Relaxed structures from a DFT study of Pt on C's site in SiC (P63mc); 4H polytype, quasi-cubic (k) C site, neutral

They can include metastable forms, forms that only their symmetry keeps from distorting, and reference structures, such as a clean host or a free molecule. Many lattices were held, and may come from another functional.

A supercell with the defect (35 C, 1 Pt and 36 Si atoms), relaxed in r2SCAN:
72
Lattice="9.228 0 0 4.614 7.9917 0 0 0 10.0714" pbc="T T T"
Si 4.616 2.664 0.01
Si 10.768 2.671 0.004
Si 7.697 7.989 0.005
C 6.104 0.067 1.829
C 3.114 5.252 1.827
C 9.179 5.3 1.844
C 3.094 0 1.887
C 1.549 2.68 1.886
C 4.616 2.663 1.896
C 7.678 2.68 1.881
C 6.162 5.305 1.879
Pt 13.441 7.758 2.024
Si 3.077 1.776 2.521
Si 6.15 1.783 2.516
Si 4.622 4.432 2.515
Si 7.685 4.435 2.502
Si 10.744 4.491 2.532
Si 9.258 7.059 2.531
Si 9.243 1.913 2.556
Si 6.279 7.044 2.555
Si 11.579 6.683 2.818
C 3.078 1.777 4.416
C 6.157 1.774 4.413
C 9.234 1.799 4.434
C 4.616 4.444 4.412
C 7.693 4.441 4.397
C 10.766 4.422 4.429
C 6.176 7.096 4.433
C 9.212 7.113 4.429
C 12.286 7.094 4.498
Si 0.01 0.005 5.019
Si 4.617 2.665 5.032
Si 7.687 2.675 5.035
Si 6.161 5.318 5.035
Si 9.231 5.329 5.037
Si 3.082 0.01 5.054
Si 6.124 0.014 5.081
Si 1.549 2.663 5.054
Si 3.074 5.296 5.08
C 0.006 0.002 6.91
C 3.079 0.004 6.929
C 6.141 0.006 6.945
C 1.544 2.663 6.93
C 4.617 2.665 6.92
C 7.691 2.674 6.913
C 3.077 5.314 6.943
C 6.162 5.322 6.913
C 9.23 5.328 6.924
Si 1.55 0.894 7.54
Si 7.687 0.9 7.522
Si 4.623 6.205 7.521
Si 4.606 0.897 7.566
Si 3.081 3.54 7.566
Si 6.153 3.551 7.554
Si 9.233 3.551 7.55
Si 7.692 6.219 7.55
Si 10.765 6.214 7.56
C 1.561 0.902 9.426
C 4.61 0.894 9.446
C 7.684 0.906 9.402
C 3.08 3.544 9.445
C 9.233 3.549 9.437
C 6.154 3.551 9.445
C 4.628 6.198 9.4
C 7.691 6.221 9.436
C 10.769 6.216 9.448
Si 0.017 0.007 9.892
Si 6.153 0.009 10.048
Si 3.086 5.322 10.047
Si 7.695 2.671 10.063
Si 6.162 5.326 10.062
Si 9.219 5.322 10.06

A supercell with the defect (127 C, 1 Pt and 128 Si atoms), relaxed in r2SCAN:
256
Lattice="12.304 0 0 6.152 10.6556 0 0 0 20.1428" pbc="T T T"
Si 4.615 2.664 0.001
Si 7.689 2.662 -0.001
Si 6.15 5.328 -0.001
Si 9.227 5.327 -0.001
Si 12.307 5.331 -0.001
Si 15.379 5.331 0.003
Si 10.77 7.992 -0.001
Si 12.306 10.653 0.002
C 9.181 0.075 1.829
C 4.655 7.911 1.83
C 13.787 7.96 1.849
C 3.094 0.006 1.882
C 1.553 2.679 1.882
C 4.616 2.665 1.89
C 7.685 2.669 1.889
C 10.753 2.705 1.883
C 6.154 5.32 1.889
C 9.224 5.326 1.887
C 12.297 5.32 1.889
C 15.373 5.331 1.888
C 7.718 7.96 1.883
C 10.756 7.989 1.889
C 12.304 10.649 1.888
Pt 18.042 10.42 2.02
Si 3.083 1.781 2.523
Si 6.155 1.768 2.519
Si 9.225 1.795 2.517
Si 4.608 4.447 2.519
Si 7.686 4.438 2.518
Si 10.757 4.46 2.519
Si 13.849 4.459 2.52
Si 6.166 7.092 2.517
Si 9.24 7.086 2.519
Si 12.288 7.095 2.506
Si 15.347 7.135 2.537
Si 13.852 9.723 2.536
Si 10.785 9.764 2.521
Si 12.309 1.915 2.558
Si 7.811 9.703 2.559
Si 16.177 9.338 2.825
C 3.078 1.777 4.418
C 6.153 1.777 4.417
C 9.232 1.777 4.418
C 12.31 1.803 4.439
C 4.615 4.44 4.417
C 7.691 4.44 4.415
C 10.764 4.445 4.415
C 13.843 4.44 4.417
C 6.155 7.107 4.418
C 9.231 7.1 4.415
C 12.302 7.103 4.407
C 15.378 7.081 4.438
C 7.716 9.76 4.44
C 10.766 9.768 4.417
C 13.821 9.777 4.438
C 16.9 9.757 4.5
Si 0.009 0.005 5.033
Si 4.618 2.666 5.039
Si 7.688 2.665 5.039
Si 10.759 2.674 5.049
Si 6.152 5.325 5.038
Si 9.227 5.327 5.041
Si 12.304 5.331 5.037
Si 7.695 7.981 5.05
Si 10.768 7.99 5.037
Si 13.84 7.99 5.043
Si 3.09 0.005 5.054
Si 6.141 0.005 5.052
Si 9.198 0.015 5.09
Si 1.549 2.674 5.054
Si 3.075 5.316 5.053
Si 4.612 7.957 5.09
C 0.001 0 6.926
C 3.078 0.002 6.936
C 6.145 0.004 6.94
C 1.541 2.664 6.936
C 4.613 2.663 6.93
C 7.689 2.664 6.928
C 10.764 2.666 6.933
C 3.076 5.319 6.94
C 6.151 5.326 6.928
C 9.227 5.327 6.928
C 12.304 5.328 6.926
C 7.69 7.988 6.933
C 10.766 7.991 6.926
C 13.839 7.99 6.932
C 9.218 0.006 6.958
C 4.615 7.979 6.959
Si 1.537 0.887 7.562
Si 4.612 0.89 7.568
Si 7.679 0.892 7.573
Si 10.766 0.889 7.564
Si 3.077 3.548 7.568
Si 6.15 3.55 7.559
Si 9.224 3.552 7.56
Si 12.303 3.553 7.559
Si 4.612 6.203 7.573
Si 7.688 6.212 7.561
Si 10.765 6.215 7.556
Si 13.841 6.213 7.56
Si 6.153 8.879 7.564
Si 9.229 8.878 7.56
Si 12.301 8.88 7.56
Si 15.374 8.876 7.568
C 10.764 6.214 9.449
C 1.535 0.886 9.453
C 4.61 0.888 9.457
C 7.684 0.888 9.46
C 10.765 0.886 9.454
C 3.074 3.547 9.457
C 6.149 3.549 9.452
C 9.224 3.55 9.452
C 12.302 3.55 9.451
C 4.612 6.209 9.46
C 7.687 6.213 9.452
C 13.84 6.213 9.453
C 6.151 8.878 9.454
C 9.226 8.878 9.451
C 12.301 8.878 9.453
C 15.376 8.877 9.457
Si -0.001 -0.001 10.075
Si 3.074 -0.001 10.075
Si 6.148 -0.001 10.077
Si 9.226 0 10.075
Si 1.537 2.662 10.075
Si 4.613 2.663 10.078
Si 7.687 2.664 10.077
Si 10.765 2.664 10.074
Si 3.074 5.324 10.077
Si 6.152 5.325 10.077
Si 9.227 5.327 10.072
Si 12.303 5.327 10.073
Si 4.613 7.989 10.075
Si 7.69 7.99 10.074
Si 10.765 7.99 10.073
Si 13.839 7.989 10.075
C 0 0 11.96
C 3.076 0 11.96
C 6.151 0 11.961
C 9.228 0 11.96
C 1.538 2.664 11.96
C 4.615 2.664 11.962
C 7.689 2.665 11.961
C 10.766 2.665 11.959
C 3.076 5.327 11.961
C 6.153 5.327 11.961
C 9.228 5.328 11.957
C 12.304 5.328 11.958
C 4.614 7.991 11.96
C 7.691 7.991 11.959
C 10.766 7.991 11.958
C 13.841 7.991 11.96
Si 3.077 1.777 12.589
Si 6.153 1.777 12.591
Si 9.228 1.777 12.588
Si 12.305 1.778 12.587
Si 4.615 4.44 12.591
Si 7.692 4.441 12.59
Si 10.767 4.442 12.586
Si 13.842 4.441 12.588
Si 6.153 7.103 12.588
Si 9.23 7.104 12.586
Si 12.305 7.104 12.589
Si 15.38 7.104 12.588
Si 7.692 9.768 12.587
Si 10.767 9.767 12.588
Si 13.842 9.768 12.588
Si 16.919 9.768 12.587
C 3.079 1.778 14.48
C 6.155 1.779 14.482
C 9.23 1.779 14.479
C 12.307 1.78 14.477
C 4.617 4.442 14.482
C 7.694 4.443 14.481
C 10.769 4.445 14.477
C 13.844 4.444 14.478
C 6.155 7.105 14.479
C 9.234 7.104 14.477
C 12.307 7.106 14.48
C 15.381 7.105 14.478
C 7.695 9.769 14.477
C 10.77 9.768 14.478
C 13.843 9.769 14.478
C 16.92 9.77 14.478
Si 0.003 0.002 15.092
Si 3.081 0 15.098
Si 6.153 0.001 15.102
Si 9.227 0 15.097
Si 1.54 2.669 15.098
Si 4.616 2.666 15.105
Si 7.692 2.666 15.103
Si 10.767 2.671 15.095
Si 3.078 5.329 15.102
Si 6.155 5.329 15.103
Si 9.231 5.33 15.103
Si 12.305 5.33 15.103
Si 4.614 7.991 15.097
Si 7.696 7.99 15.095
Si 10.769 7.992 15.103
Si 13.844 7.993 15.103
C 0.004 0.003 16.978
C 3.083 -0.001 16.982
C 6.152 0.001 16.985
C 9.224 0 16.98
C 4.616 2.665 16.991
C 7.691 2.667 16.989
C 10.767 2.675 16.977
C 13.845 2.671 16.982
C 3.077 5.327 16.985
C 6.155 5.327 16.989
C 9.231 5.33 16.99
C 12.305 5.33 16.989
C 4.612 7.988 16.98
C 7.699 7.988 16.977
C 10.768 7.992 16.989
C 13.843 7.992 16.989
Si 1.552 0.896 17.593
Si 4.618 0.889 17.621
Si 7.685 0.89 17.616
Si 10.757 0.899 17.583
Si 3.079 3.555 17.621
Si 6.153 3.552 17.624
Si 9.227 3.554 17.619
Si 12.305 3.555 17.617
Si 4.614 6.21 17.616
Si 7.691 6.214 17.62
Si 10.767 6.216 17.623
Si 13.844 6.214 17.619
Si 6.157 8.867 17.583
Si 9.231 8.879 17.617
Si 12.304 8.882 17.619
Si 15.381 8.88 17.618
C 1.56 0.901 19.486
C 4.616 0.887 19.514
C 7.683 0.89 19.504
C 10.754 0.908 19.467
C 3.077 3.553 19.515
C 6.151 3.551 19.517
C 9.225 3.553 19.514
C 12.305 3.553 19.512
C 4.613 6.208 19.504
C 7.689 6.212 19.514
C 10.765 6.215 19.518
C 13.842 6.21 19.507
C 6.164 8.86 19.467
C 9.23 8.879 19.512
C 12.3 8.882 19.507
C 15.38 8.879 19.514
Si 0.011 0.007 19.958
Si 9.225 0.009 20.115
Si 10.766 2.675 20.133
Si 13.845 2.673 20.133
Si 4.621 7.984 20.116
Si 7.699 7.986 20.133
Si 13.828 7.983 20.131
Si 9.237 10.653 20.133

A supercell with the defect (35 C, 1 Pt and 36 Si atoms), relaxed in HSE06 with r2SCAN's correction to the forces for the k-mesh:
72
Lattice="9.2062 0 0 4.6031 7.9728 0 0 0 10.0483" pbc="T T T"
Si 4.601 2.656 0.011
Si 10.738 2.662 0.003
Si 7.673 7.968 0.004
C 6.095 0.061 1.83
C 3.104 5.247 1.829
C 9.156 5.286 1.84
C 3.079 0.001 1.882
C 1.542 2.666 1.88
C 4.604 2.657 1.893
C 7.658 2.671 1.878
C 6.144 5.293 1.876
Pt 13.377 7.721 2.033
Si 3.071 1.774 2.517
Si 6.138 1.779 2.512
Si 9.22 1.899 2.548
Si 4.611 4.425 2.512
Si 7.666 4.426 2.497
Si 10.716 4.467 2.523
Si 6.255 7.034 2.547
Si 9.223 7.048 2.523
Si 11.523 6.652 2.834
C 3.077 1.779 4.407
C 6.149 1.777 4.404
C 9.219 1.8 4.423
C 4.612 4.44 4.403
C 7.681 4.437 4.387
C 10.748 4.417 4.417
C 6.167 7.086 4.423
C 9.196 7.104 4.416
C 12.268 7.086 4.486
Si 0.015 0.01 5.009
Si 3.076 0.014 5.044
Si 1.548 2.66 5.044
Si 4.609 2.662 5.022
Si 7.673 2.673 5.023
Si 6.15 5.31 5.024
Si 9.213 5.321 5.023
Si 6.112 0.02 5.07
Si 3.072 5.286 5.069
C 0.005 0.002 6.896
C 3.071 0.005 6.915
C 6.126 0.007 6.93
C 1.54 2.657 6.916
C 4.606 2.659 6.906
C 7.673 2.667 6.898
C 3.069 5.302 6.929
C 6.147 5.31 6.898
C 9.208 5.316 6.907
Si 1.542 0.889 7.526
Si 7.666 0.896 7.508
Si 6.136 3.541 7.538
Si 9.208 3.541 7.533
Si 4.61 6.189 7.507
Si 7.671 6.202 7.533
Si 10.737 6.198 7.543
Si 4.593 0.893 7.551
Si 3.071 3.53 7.55
C 1.548 0.893 9.408
C 4.592 0.887 9.427
C 7.659 0.898 9.383
C 3.066 3.532 9.426
C 6.131 3.537 9.425
C 9.203 3.535 9.415
C 4.609 6.179 9.381
C 7.665 6.201 9.415
C 10.736 6.196 9.427
Si 0.011 0.004 9.882
Si 6.135 0.006 10.027
Si 7.672 2.662 10.041
Si 3.074 5.31 10.026
Si 6.142 5.312 10.04
Si 9.192 5.307 10.036

A supercell with the defect (35 C, 1 Pt and 36 Si atoms), relaxed in PBEsol with r2SCAN's correction to the forces for the k-mesh:
72
Lattice="9.2371 0 0 4.6185 7.9995 0 0 0 10.0796" pbc="T T T"
Si 4.616 2.664 0.013
Si 10.773 2.669 0
Si 7.697 7.995 0.002
C 6.108 0.058 1.838
C 3.109 5.259 1.837
C 3.083 0.002 1.886
C 1.546 2.669 1.883
C 4.619 2.664 1.9
C 7.683 2.681 1.883
C 6.165 5.309 1.881
C 9.194 5.308 1.851
Pt 13.421 7.747 2.039
Si 3.082 1.78 2.525
Si 6.158 1.785 2.521
Si 4.626 4.439 2.52
Si 7.694 4.442 2.506
Si 10.754 4.468 2.527
Si 9.243 7.08 2.527
Si 9.248 1.903 2.557
Si 6.271 7.054 2.557
Si 11.568 6.677 2.843
C 3.088 1.786 4.42
C 6.171 1.785 4.417
C 9.251 1.809 4.438
C 10.786 4.435 4.426
C 4.628 4.456 4.417
C 7.709 4.453 4.4
C 6.189 7.11 4.438
C 9.23 7.129 4.426
C 12.308 7.11 4.505
Si 0.016 0.011 5.021
Si 4.625 2.673 5.037
Si 7.699 2.684 5.04
Si 6.172 5.328 5.04
Si 9.245 5.34 5.037
Si 3.088 0.015 5.059
Si 6.133 0.022 5.086
Si 1.555 2.67 5.06
Si 3.083 5.305 5.085
C 0.006 0.002 6.917
C 3.083 0.004 6.936
C 1.546 2.665 6.938
C 4.622 2.668 6.927
C 7.699 2.677 6.92
C 6.169 5.327 6.92
C 9.24 5.334 6.927
C 6.147 0.007 6.953
C 3.08 5.319 6.951
Si 1.547 0.891 7.548
Si 7.693 0.899 7.53
Si 4.626 6.21 7.529
Si 4.608 0.896 7.575
Si 3.082 3.541 7.575
Si 6.157 3.552 7.562
Si 9.239 3.554 7.557
Si 7.698 6.223 7.556
Si 10.774 6.219 7.566
C 1.553 0.897 9.436
C 7.683 0.902 9.413
C 9.234 3.548 9.445
C 4.625 6.199 9.411
C 7.691 6.221 9.445
C 4.606 0.889 9.458
C 3.075 3.543 9.456
C 6.151 3.548 9.455
C 10.772 6.217 9.457
Si 0.01 0.004 9.913
Si 6.156 0.006 10.059
Si 7.698 2.671 10.073
Si 3.085 5.327 10.059
Si 6.163 5.329 10.072
Si 9.224 5.326 10.068
